Relaxed surfaces of B2Pt7Ag5 (P31m)

Miller indices refer to the conventional cell with roughly a = 4.9 Å, c = 10.0 Å. A slab's termination, or an adsorbate's site, needn't be the most stable one. Unless it was free, the lattice is the bulk crystal's, which may come from another functional.

A (0001) slab (5 Ag, 2 B and 7 Pt atoms), relaxed in RPBE with the first 8 atoms held:
14
Lattice="4.9775 0 0 -2.4887 4.3106 0 0 0 22.1798" pbc="T T F"
Ag 3.324 0 5.966
Ag 0.827 1.432 5.966
Ag -1.662 2.879 5.966
Pt 1.676 0 8.412
Pt -0.838 1.451 8.412
Pt 1.651 2.859 8.412
B 2.489 1.437 9.864
B 0 2.874 9.864
Pt 1.641 0 11.268
Pt -0.82 1.421 11.268
Pt 1.668 2.89 11.268
Pt 0 0 13.569
Ag 2.489 1.437 13.793
Ag 0 2.874 13.793

A (0001) slab with C added as an adsorbate (15 Ag, 6 B, 1 C and 21 Pt atoms), relaxed in RPBE with the first 24 atoms held:
43
Lattice="0 8.6212 0 -7.4662 4.3106 0 0 0 22.1798" pbc="T T F"
Ag -1.662 2.879 5.966
Ag -4.142 4.311 5.966
Ag -6.64 5.742 5.966
Ag -1.662 5.742 5.966
Ag -4.151 7.19 5.966
Ag -6.63 8.621 5.966
Ag -1.653 8.621 5.966
Ag -4.151 10.053 5.966
Ag -6.64 11.5 5.966
Pt -0.838 1.451 8.412
Pt -3.327 2.859 8.412
Pt -5.79 4.311 8.412
Pt -0.813 4.311 8.412
Pt -3.327 5.762 8.412
Pt -5.815 7.17 8.412
Pt -0.838 7.17 8.412
Pt -3.302 8.621 8.412
Pt -5.815 10.073 8.412
B -2.489 1.437 9.864
B -4.977 2.874 9.864
B 0 2.874 9.864
B -4.977 5.747 9.864
B 0 5.747 9.864
B -2.489 7.184 9.864
Pt -0.816 1.432 11.275
Pt -3.308 2.9 11.265
Pt -5.845 4.311 11.27
Pt -0.846 4.311 11.281
Pt -3.308 5.722 11.265
Pt -5.786 7.206 11.276
Pt -0.816 7.189 11.275
Pt -3.298 8.621 11.278
Pt -5.786 10.037 11.276
Pt -2.57 4.311 13.556
Pt -5.031 8.621 13.619
Pt -0.087 8.621 13.568
Ag -5.051 5.719 13.793
Ag -2.574 7.189 13.795
Ag -2.574 10.053 13.795
Ag -5.051 11.524 13.793
Ag -0.138 2.819 13.904
Ag -0.138 5.803 13.904
C -6.352 8.621 14.85

A (0001) slab with C added as an adsorbate (15 Ag, 6 B, 1 C and 21 Pt atoms), relaxed in RPBE with the first 24 atoms held:
43
Lattice="0 8.6212 0 -7.4662 4.3106 0 0 0 22.1798" pbc="T T F"
Ag -1.662 2.879 5.966
Ag -4.142 4.311 5.966
Ag -6.64 5.742 5.966
Ag -1.662 5.742 5.966
Ag -4.151 7.19 5.966
Ag -6.63 8.621 5.966
Ag -1.653 8.621 5.966
Ag -4.151 10.053 5.966
Ag -6.64 11.5 5.966
Pt -0.838 1.451 8.412
Pt -3.327 2.859 8.412
Pt -5.79 4.311 8.412
Pt -0.813 4.311 8.412
Pt -3.327 5.762 8.412
Pt -5.815 7.17 8.412
Pt -0.838 7.17 8.412
Pt -3.302 8.621 8.412
Pt -5.815 10.073 8.412
B -2.489 1.437 9.864
B -4.977 2.874 9.864
B 0 2.874 9.864
B -4.977 5.747 9.864
B 0 5.747 9.864
B -2.489 7.184 9.864
Pt -0.847 1.426 11.284
Pt -3.322 2.897 11.279
Pt -5.845 4.311 11.26
Pt -0.859 4.311 11.26
Pt -3.322 5.724 11.279
Pt -5.797 7.201 11.271
Pt -0.847 7.195 11.284
Pt -3.348 8.621 11.27
Pt -5.797 10.042 11.271
Pt -2.468 4.311 13.561
Pt -4.949 8.621 13.559
Pt -0.052 8.621 13.61
Ag -2.48 1.439 13.807
Ag -7.454 7.21 13.78
Ag -2.48 7.182 13.807
Ag -7.454 10.032 13.78
Ag -4.904 5.795 13.903
Ag -4.904 11.447 13.903
C -6.187 4.311 14.824

A (0001) slab with C added as an adsorbate (15 Ag, 6 B, 1 C and 21 Pt atoms), relaxed in RPBE with the first 24 atoms held:
43
Lattice="0 8.6212 0 -7.4662 4.3106 0 0 0 22.1798" pbc="T T F"
Ag -1.662 2.879 5.966
Ag -4.142 4.311 5.966
Ag -6.64 5.742 5.966
Ag -1.662 5.742 5.966
Ag -4.151 7.19 5.966
Ag -6.63 8.621 5.966
Ag -1.653 8.621 5.966
Ag -4.151 10.053 5.966
Ag -6.64 11.5 5.966
Pt -0.838 1.451 8.412
Pt -3.327 2.859 8.412
Pt -5.79 4.311 8.412
Pt -0.813 4.311 8.412
Pt -3.327 5.762 8.412
Pt -5.815 7.17 8.412
Pt -0.838 7.17 8.412
Pt -3.302 8.621 8.412
Pt -5.815 10.073 8.412
B -2.489 1.437 9.864
B -4.977 2.874 9.864
B 0 2.874 9.864
B -4.977 5.747 9.864
B 0 5.747 9.864
B -2.489 7.184 9.864
Pt -0.827 1.432 11.296
Pt -3.304 2.899 11.256
Pt -5.812 4.311 11.296
Pt -0.859 4.311 11.256
Pt -3.304 5.722 11.256
Pt -5.794 7.206 11.262
Pt -0.827 7.189 11.296
Pt -3.344 8.621 11.262
Pt -5.794 10.036 11.262
Pt 0 0 13.636
Pt -2.489 4.311 13.559
Pt -4.977 8.621 13.555
Ag -2.515 1.451 13.779
Ag -4.952 2.858 13.779
Ag 0.001 2.904 13.779
Ag 0.001 5.717 13.779
Ag -4.952 5.763 13.779
Ag -2.515 7.17 13.779
C 0 0 15.385

A (0001) slab with CH3 added as an adsorbate (15 Ag, 6 B, 1 C, 3 H and 21 Pt atoms), relaxed in RPBE with the first 24 atoms held:
46
Lattice="0 8.6212 0 -7.4662 4.3106 0 0 0 22.1798" pbc="T T F"
Ag -1.662 2.879 5.966
Ag -4.142 4.311 5.966
Ag -6.64 5.742 5.966
Ag -1.662 5.742 5.966
Ag -4.151 7.19 5.966
Ag -6.63 8.621 5.966
Ag -1.653 8.621 5.966
Ag -4.151 10.053 5.966
Ag -6.64 11.5 5.966
Pt -0.838 1.451 8.412
Pt -3.327 2.859 8.412
Pt -5.79 4.311 8.412
Pt -0.813 4.311 8.412
Pt -3.327 5.762 8.412
Pt -5.815 7.17 8.412
Pt -0.838 7.17 8.412
Pt -3.302 8.621 8.412
Pt -5.815 10.073 8.412
B -2.489 1.437 9.864
B -4.977 2.874 9.864
B 0 2.874 9.864
B -4.977 5.747 9.864
B 0 5.747 9.864
B -2.489 7.184 9.864
Pt -0.82 1.42 11.296
Pt -3.305 2.896 11.258
Pt -5.826 4.311 11.296
Pt -0.855 4.311 11.258
Pt -3.305 5.725 11.258
Pt -5.797 7.203 11.264
Pt -0.82 7.201 11.296
Pt -3.339 8.621 11.264
Pt -5.796 10.04 11.264
Pt -2.489 4.31 13.571
Pt -4.978 8.621 13.568
Pt 0 0 13.749
Ag -4.967 5.755 13.769
Ag -7.465 7.196 13.772
Ag -2.5 7.179 13.772
Ag -7.465 10.044 13.769
Ag -2.501 10.063 13.769
Ag -4.968 11.487 13.772
C -0.001 0 15.848
H -0.613 0.833 16.218
H -6.44 4.423 16.219
H -0.418 7.676 16.218
